Relaxed point defects in Zr2AlN (P63/mmc)

Each is one defect in a periodic cell, named by the atoms that it adds and removes. Nearby atoms may have rearranged, and its site needn't be the most stable one. Unless it was free, the lattice is the bulk crystal's, which may come from another functional.

One interstitial Zn atom (Al18N18ZnZr36), relaxed in r2SCAN with the lattice free:
73
Lattice="9.7497 -0.0001 0 4.8749 -8.4435 0 0 0 -14.4141" pbc="T T T"
N 11.373 -8.439 -14.41
N 3.27 -5.627 -14.404
N 6.502 -5.62 -14.41
N 1.629 -2.811 -14.41
N 8.12 -2.791 -14.404
N 3.24 -0.008 -14.404
N 9.751 -5.623 -14.339
Zr 4.883 -4.689 -13.15
Zr 6.492 -7.505 -13.147
Zr 9.748 -7.512 -13.095
Zr 13.011 -7.505 -13.146
Zr 8.117 -4.676 -13.095
Zr 11.389 -4.682 -13.095
Zr 3.245 -1.874 -13.15
Zr 6.502 -1.863 -13.15
Zr 9.751 -1.86 -13.146
Al 4.874 -6.569 -10.817
Al 8.081 -6.575 -10.817
Al 11.41 -6.593 -10.817
Al 3.277 -3.735 -10.817
Al 6.478 -3.732 -10.817
Al 9.763 -3.701 -10.817
Al 4.875 -0.96 -10.817
Al 1.622 -0.926 -10.817
Al 8.134 -0.931 -10.817
Zr 6.492 -7.505 -8.487
Zr 9.748 -7.512 -8.539
Zr 13.011 -7.505 -8.487
Zr 4.883 -4.689 -8.484
Zr 8.117 -4.676 -8.539
Zr 11.389 -4.682 -8.539
Zr 3.245 -1.874 -8.484
Zr 6.502 -1.863 -8.484
Zr 9.751 -1.86 -8.488
N 9.751 -5.623 -7.295
N 4.877 -8.438 -7.202
N 11.373 -8.439 -7.224
N 3.27 -5.627 -7.23
N 6.502 -5.62 -7.224
N 1.629 -2.811 -7.224
N 4.876 -2.809 -7.207
N 8.12 -2.791 -7.23
N 3.24 -0.008 -7.23
Zr 8.159 -6.555 -6.011
Zr 11.354 -6.537 -6.011
Zr 9.741 -3.778 -6.011
Zr 4.897 -6.568 -5.88
Zr 3.247 -3.767 -5.926
Zr 6.521 -3.741 -5.926
Zr 1.61 -0.947 -5.88
Zr 4.861 -0.918 -5.927
Zr 8.121 -0.911 -5.88
Zn 4.876 -8.438 -3.61
Al 7.099 -7.555 -3.61
Al 9.892 -7.459 -3.61
Al 12.75 -6.954 -3.61
Al 8.09 -4.827 -3.61
Al 4.913 -4.578 -3.61
Al 11.271 -4.583 -3.61
Al 9.403 -2.361 -3.61
Al 3.325 -1.956 -3.61
Al 6.39 -1.891 -3.61
Zr 4.897 -6.568 -1.34
Zr 3.247 -3.767 -1.293
Zr 6.521 -3.741 -1.293
Zr 1.61 -0.947 -1.34
Zr 4.861 -0.918 -1.293
Zr 8.121 -0.911 -1.34
Zr 8.159 -6.555 -1.209
Zr 11.354 -6.537 -1.209
Zr 9.741 -3.778 -1.209
N 4.877 -8.438 -0.017
N 4.876 -2.809 -0.013
